Relaxed structures: F-43m NdPdBi(110) on F-43m InP(110)

3 cells of NdPdBi(110) on 4 of InP(110), with [1-1-2] along [1-10]; the film is strained by +0.0% and +0.0% in the plane and +0.1% along its normal. The learned potential PET-MAD placed the film on the substrate, for up to three pairs of terminations. DFT then relaxed up to 6 Å on each side of the interface, with the rest of the substrate held and the rest of the film rigid, and the same atoms of each slab alone.

The interface (30 Bi, 44 In, 30 Nd, 44 P and 30 Pd atoms), relaxed in r2SCAN+rVV10:
178
Lattice="8.3241 0 0 0 11.772 0 0 0 60.48" pbc="T T F"
P 2.079 4.235 7.627
P 6.241 4.235 7.627
P 2.079 10.121 7.627
P 6.241 10.121 7.627
In 4.16 5.468 8.288
In 8.322 5.468 8.288
In 4.16 11.354 8.288
In 8.322 11.354 8.288
In 2.084 2.93 9.848
In 6.246 2.93 9.848
In 2.084 8.816 9.848
In 6.246 8.816 9.848
P 0.002 1.466 9.948
P 4.164 1.466 9.948
P 0.002 7.352 9.948
P 4.164 7.352 9.948
P 2.082 4.383 11.981
P 6.244 4.383 11.981
In 0.002 5.865 12.041
In 4.164 5.865 12.041
P 2.082 10.269 11.981
P 6.244 10.269 11.981
In 0.002 11.752 12.041
In 4.164 11.752 12.041
P 0 1.472 14.088
P 4.162 1.472 14.088
In 2.081 2.943 14.088
In 6.243 2.943 14.088
P 0 7.358 14.088
P 4.162 7.358 14.088
In 2.081 8.829 14.088
In 6.243 8.829 14.088
In 0 0 16.169
In 4.162 0 16.169
P 2.081 4.415 16.169
P 6.243 4.415 16.169
In 0 5.886 16.169
In 4.162 5.886 16.169
P 2.081 10.3 16.169
P 6.243 10.3 16.169
P 0 1.472 18.25
P 4.162 1.472 18.25
In 2.081 2.943 18.25
In 6.243 2.943 18.25
P 0 7.358 18.25
P 4.162 7.358 18.25
In 2.081 8.829 18.25
In 6.243 8.829 18.25
In 0 0 20.331
In 4.162 0 20.331
P 2.081 4.415 20.331
P 6.243 4.415 20.331
In 0 5.886 20.331
In 4.162 5.886 20.331
P 2.081 10.3 20.331
P 6.243 10.3 20.331
P 0 1.472 22.412
P 4.162 1.472 22.412
In 2.081 2.943 22.412
In 6.243 2.943 22.412
P 0 7.358 22.412
P 4.162 7.358 22.412
In 2.081 8.829 22.412
In 6.243 8.829 22.412
In 0.078 5.785 24.418
In 4.171 0.035 24.52
In 8.283 0.004 24.486
P 6.22 4.464 24.48
In 4.102 5.886 24.486
P 6.22 10.28 24.496
P 2.074 10.358 24.497
P 2.125 4.286 24.565
P 0.161 7.305 26.404
In 6.324 8.605 26.428
P 8.176 1.605 26.506
P 4.087 7.366 26.552
In 2.096 8.973 26.645
P 4.25 1.432 26.698
In 2.074 2.81 26.704
In 6.144 3.164 26.664
In 8.063 0.001 28.397
In 4.585 11.365 28.49
P 6.52 9.716 28.639
In 3.943 6.002 28.708
In 0.086 6.238 28.692
P 2.07 10.613 28.688
P 2.025 4.252 28.838
P 6.11 4.505 28.844
Nd 3.531 2.358 30.757
Nd 0.439 9.774 30.836
Pd 3.381 11.095 30.856
Bi 6.343 0.482 31.013
Pd 6.265 3.307 30.997
Bi 3.425 7.975 31.024
Nd 6.238 6.246 31.087
Bi 0.678 4.147 31.249
Pd 0.701 6.997 31.182
Bi 2.124 0.177 33.269
Nd 4.864 10.046 33.304
Pd 2.219 3.084 33.356
Bi 4.948 4.124 33.401
Pd 7.66 10.979 33.395
Nd 7.709 2.136 33.461
Nd 2.193 6.063 33.491
Pd 4.887 7.124 33.468
Bi 7.669 8.063 33.483
Bi 6.304 0.198 35.802
Nd 3.529 2.16 35.802
Pd 6.304 3.141 35.802
Bi 0.754 4.122 35.802
Nd 6.304 6.084 35.802
Pd 0.754 7.065 35.802
Bi 3.529 8.046 35.802
Nd 0.754 10.008 35.802
Pd 3.529 10.989 35.802
Bi 2.142 0.198 38.208
Nd 7.691 2.16 38.208
Pd 2.142 3.141 38.208
Bi 4.916 4.122 38.208
Nd 2.142 6.084 38.208
Pd 4.916 7.065 38.208
Bi 7.691 8.046 38.208
Nd 4.916 10.008 38.208
Pd 7.691 10.989 38.208
Bi 6.304 0.198 40.614
Nd 3.529 2.16 40.614
Pd 6.304 3.141 40.614
Bi 0.754 4.122 40.614
Nd 6.304 6.084 40.614
Pd 0.754 7.065 40.614
Bi 3.529 8.046 40.614
Nd 0.754 10.008 40.614
Pd 3.529 10.989 40.614
Bi 2.142 0.198 43.02
Nd 7.691 2.16 43.02
Pd 2.142 3.141 43.02
Bi 4.916 4.122 43.02
Nd 2.142 6.084 43.02
Pd 4.916 7.065 43.02
Bi 7.691 8.046 43.02
Nd 4.916 10.008 43.02
Pd 7.691 10.989 43.02
Bi 6.304 0.198 45.426
Nd 3.529 2.16 45.426
Pd 6.304 3.141 45.426
Bi 0.754 4.122 45.426
Nd 6.304 6.084 45.426
Pd 0.754 7.065 45.426
Bi 3.529 8.046 45.426
Nd 0.754 10.008 45.426
Pd 3.529 10.989 45.426
Bi 2.142 0.198 47.832
Nd 7.691 2.16 47.832
Pd 2.142 3.141 47.832
Bi 4.916 4.122 47.832
Nd 2.142 6.084 47.832
Pd 4.916 7.065 47.832
Bi 7.691 8.046 47.832
Nd 4.916 10.008 47.832
Pd 7.691 10.989 47.832
Bi 6.277 0.216 50.26
Nd 3.522 2.164 50.31
Pd 6.314 3.133 50.283
Bi 0.728 4.14 50.26
Nd 6.297 6.088 50.31
Pd 0.765 7.057 50.283
Bi 3.503 8.064 50.26
Nd 0.748 10.012 50.31
Pd 3.539 10.981 50.283
Pd 2.152 3.129 52.494
Pd 4.927 7.053 52.494
Pd 7.702 10.977 52.494
Nd 7.698 2.154 52.688
Nd 2.149 6.078 52.688
Nd 4.924 10.002 52.688
Bi 2.15 0.19 52.776
Bi 4.925 4.114 52.776
Bi 7.699 8.038 52.776

The strained slab of F-43m NdPdBi(110) alone (30 Bi, 30 Nd and 30 Pd atoms), relaxed in r2SCAN+rVV10:
90
Lattice="8.3241 0 0 0 11.772 0 0 0 35.84" pbc="T T F"
Bi 6.319 0.181 6.989
Bi 0.769 4.105 6.989
Bi 3.544 8.029 6.989
Nd 3.535 2.147 7.179
Nd 6.31 6.071 7.179
Nd 0.76 9.995 7.179
Pd 6.298 3.136 7.301
Pd 0.749 7.061 7.301
Pd 3.523 10.984 7.301
Bi 2.105 0.215 9.513
Nd 7.672 2.164 9.484
Pd 2.16 3.116 9.495
Bi 4.88 4.139 9.513
Nd 2.123 6.088 9.484
Pd 4.934 7.04 9.495
Bi 7.655 8.063 9.513
Nd 4.898 10.012 9.484
Pd 7.709 10.964 9.495
Bi 6.293 0.197 11.906
Nd 3.518 2.159 11.906
Pd 6.293 3.14 11.906
Bi 0.744 4.121 11.906
Nd 6.293 6.083 11.906
Pd 0.744 7.064 11.906
Bi 3.518 8.045 11.906
Nd 0.744 10.007 11.906
Pd 3.518 10.988 11.906
Bi 2.131 0.197 14.312
Nd 7.68 2.159 14.312
Pd 2.131 3.14 14.312
Bi 4.906 4.121 14.312
Nd 2.131 6.083 14.312
Pd 4.906 7.064 14.312
Bi 7.68 8.045 14.312
Nd 4.906 10.007 14.312
Pd 7.68 10.988 14.312
Bi 6.293 0.197 16.718
Nd 3.518 2.159 16.718
Pd 6.293 3.14 16.718
Bi 0.744 4.121 16.718
Nd 6.293 6.083 16.718
Pd 0.744 7.064 16.718
Bi 3.518 8.045 16.718
Nd 0.744 10.007 16.718
Pd 3.518 10.988 16.718
Bi 2.131 0.197 19.124
Nd 7.68 2.159 19.124
Pd 2.131 3.14 19.124
Bi 4.906 4.121 19.124
Nd 2.131 6.083 19.124
Pd 4.906 7.064 19.124
Bi 7.68 8.045 19.124
Nd 4.906 10.007 19.124
Pd 7.68 10.988 19.124
Bi 6.293 0.197 21.53
Nd 3.518 2.159 21.53
Pd 6.293 3.14 21.53
Bi 0.744 4.121 21.53
Nd 6.293 6.083 21.53
Pd 0.744 7.064 21.53
Bi 3.518 8.045 21.53
Nd 0.744 10.007 21.53
Pd 3.518 10.988 21.53
Bi 2.131 0.197 23.936
Nd 7.68 2.159 23.936
Pd 2.131 3.14 23.936
Bi 4.906 4.121 23.936
Nd 2.131 6.083 23.936
Pd 4.906 7.064 23.936
Bi 7.68 8.045 23.936
Nd 4.906 10.007 23.936
Pd 7.68 10.988 23.936
Bi 6.267 0.215 26.364
Nd 3.512 2.163 26.414
Pd 6.304 3.132 26.387
Bi 0.717 4.139 26.364
Nd 6.286 6.087 26.414
Pd 0.754 7.056 26.387
Bi 3.492 8.063 26.364
Nd 0.737 10.011 26.414
Pd 3.529 10.98 26.387
Pd 2.142 3.128 28.597
Pd 4.917 7.052 28.597
Pd 7.691 10.976 28.597
Nd 7.688 2.153 28.792
Nd 2.138 6.077 28.792
Nd 4.913 10.001 28.792
Bi 2.139 0.189 28.88
Bi 4.914 4.113 28.88
Bi 7.689 8.037 28.88
